Relaxed point defects in IrCo3 (P63/mmc)

Each is one defect in a periodic cell, named by the atoms that it adds and removes. Nearby atoms may have rearranged, and its site needn't be the most stable one. Unless it was free, the lattice is the bulk crystal's, which may come from another functional.

Cu in place of one Co atom (Co47CuIr16, net moment 102.8 μB), relaxed in r2SCAN:
64
Lattice="-2.5721 4.455 -8.2266 2.5721 -4.455 -8.2266 -5.1442 -8.9101 0" pbc="T T T"
Co -3.888 -9.634 -13.363
Co -5.144 -7.462 -13.367
Co -3.822 -5.175 -13.356
Co -1.316 -5.174 -13.36
Ir 0.004 -2.967 -13.37
Co -1.249 -0.721 -13.366
Ir -2.569 -7.42 -13.343
Co -2.57 -2.988 -13.347
Co -3.885 -8.183 -11.316
Ir -5.137 -5.936 -11.319
Co -2.568 -5.893 -11.27
Co -3.824 -3.725 -11.315
Co -1.319 -3.724 -11.324
Ir -2.567 -1.472 -11.295
Co 0.007 -1.443 -11.312
Co -1.245 0.73 -11.307
Co -2.572 -11.918 -9.253
Co -3.891 -9.636 -9.254
Co -1.25 -9.63 -9.263
Co -5.141 -7.457 -9.255
Co 0.002 -7.442 -9.272
Co -6.46 -5.178 -9.256
Co 1.323 -5.176 -9.254
Ir -5.142 -2.964 -9.277
Co -2.567 -3.013 -9.254
Ir 0.001 -2.973 -9.26
Co -3.888 -0.719 -9.26
Ir -2.568 1.488 -9.251
Ir -2.573 -7.429 -9.245
Co -3.825 -5.18 -9.248
Co -1.311 -5.182 -9.245
Co -1.245 -0.724 -9.247
Ir -2.569 -10.389 -7.197
Co -3.9 -8.187 -7.197
Co -1.248 -8.185 -7.198
Ir -5.141 -5.946 -7.197
Co -2.565 -5.892 -7.198
Ir 0.01 -5.942 -7.197
Co -6.45 -3.738 -7.197
Co -3.831 -3.737 -7.198
Co -1.311 -3.729 -7.198
Co 1.319 -3.728 -7.197
Cu -5.139 -1.475 -7.196
Ir -2.564 -1.483 -7.197
Co 0.006 -1.458 -7.197
Co -3.88 0.724 -7.198
Co -1.246 0.725 -7.197
Co -2.568 3.018 -7.197
Co -3.891 -9.636 -5.14
Co -5.141 -7.457 -5.138
Ir -2.573 -7.429 -5.149
Co -3.825 -5.18 -5.144
Co -1.311 -5.182 -5.147
Co -2.567 -3.013 -5.138
Ir 0.001 -2.973 -5.134
Co -1.245 -0.724 -5.147
Co -3.885 -8.183 -3.078
Ir -5.136 -5.936 -3.074
Co -2.568 -5.893 -3.125
Co -3.824 -3.725 -3.079
Co -1.319 -3.724 -3.071
Ir -2.567 -1.472 -3.099
Co 0.007 -1.443 -3.083
Co -1.245 0.73 -3.088

Cu in place of one Ir atom (Co48CuIr15, net moment 103.6 μB), relaxed in r2SCAN:
64
Lattice="-2.5721 4.455 -8.2266 2.5721 -4.455 -8.2266 -5.1442 -8.9101 0" pbc="T T T"
Co -3.89 -9.628 -13.372
Co -5.142 -7.443 -13.385
Ir -2.571 -7.427 -13.364
Co -3.837 -5.186 -13.39
Co -1.321 -5.179 -13.369
Co -2.573 -3.009 -13.369
Ir 0.004 -2.968 -13.373
Co -1.248 -0.718 -13.365
Co -3.897 -8.19 -11.311
Ir -5.139 -5.937 -11.292
Co -2.571 -5.896 -11.33
Co -3.82 -3.734 -11.33
Co -1.307 -3.725 -11.316
Ir -2.566 -1.482 -11.31
Co 0.01 -1.447 -11.296
Co -1.248 0.732 -11.325
Co -0.001 -7.464 -9.251
Ir -2.573 -7.423 -9.257
Co -1.315 -5.179 -9.254
Co 1.325 -5.172 -9.255
Ir -5.143 -2.972 -9.257
Co -2.57 -3.005 -9.254
Co -3.893 -0.724 -9.251
Co -1.245 -0.722 -9.255
Co -2.569 -11.898 -9.234
Co -3.872 -9.641 -9.234
Co -1.265 -9.64 -9.231
Co -5.139 -7.465 -9.248
Co -6.462 -5.173 -9.248
Co -3.823 -5.177 -9.247
Ir 0.003 -2.968 -9.249
Ir -2.568 1.487 -9.247
Cu -2.568 -10.393 -7.196
Co -3.874 -8.219 -7.198
Co -1.256 -8.219 -7.197
Ir -5.139 -5.937 -7.197
Co -2.565 -5.909 -7.197
Ir 0.007 -5.935 -7.197
Co -6.483 -3.701 -7.198
Co -3.828 -3.722 -7.197
Co -1.312 -3.728 -7.197
Co 1.354 -3.706 -7.197
Ir -2.564 -1.482 -7.197
Co -5.174 -1.434 -7.197
Co 0.04 -1.429 -7.197
Co -3.896 0.721 -7.197
Co -1.243 0.723 -7.197
Co -2.567 3.017 -7.197
Co -3.873 -9.641 -5.159
Co -5.139 -7.465 -5.145
Ir -2.573 -7.424 -5.137
Co -3.823 -5.177 -5.147
Co -1.315 -5.179 -5.14
Co -2.57 -3.005 -5.14
Ir 0.002 -2.969 -5.145
Co -1.245 -0.722 -5.138
Co -3.897 -8.19 -3.084
Ir -5.138 -5.937 -3.102
Co -2.571 -5.896 -3.064
Co -3.82 -3.733 -3.064
Co -1.307 -3.725 -3.078
Ir -2.566 -1.481 -3.083
Co 0.009 -1.447 -3.098
Co -1.248 0.732 -3.069
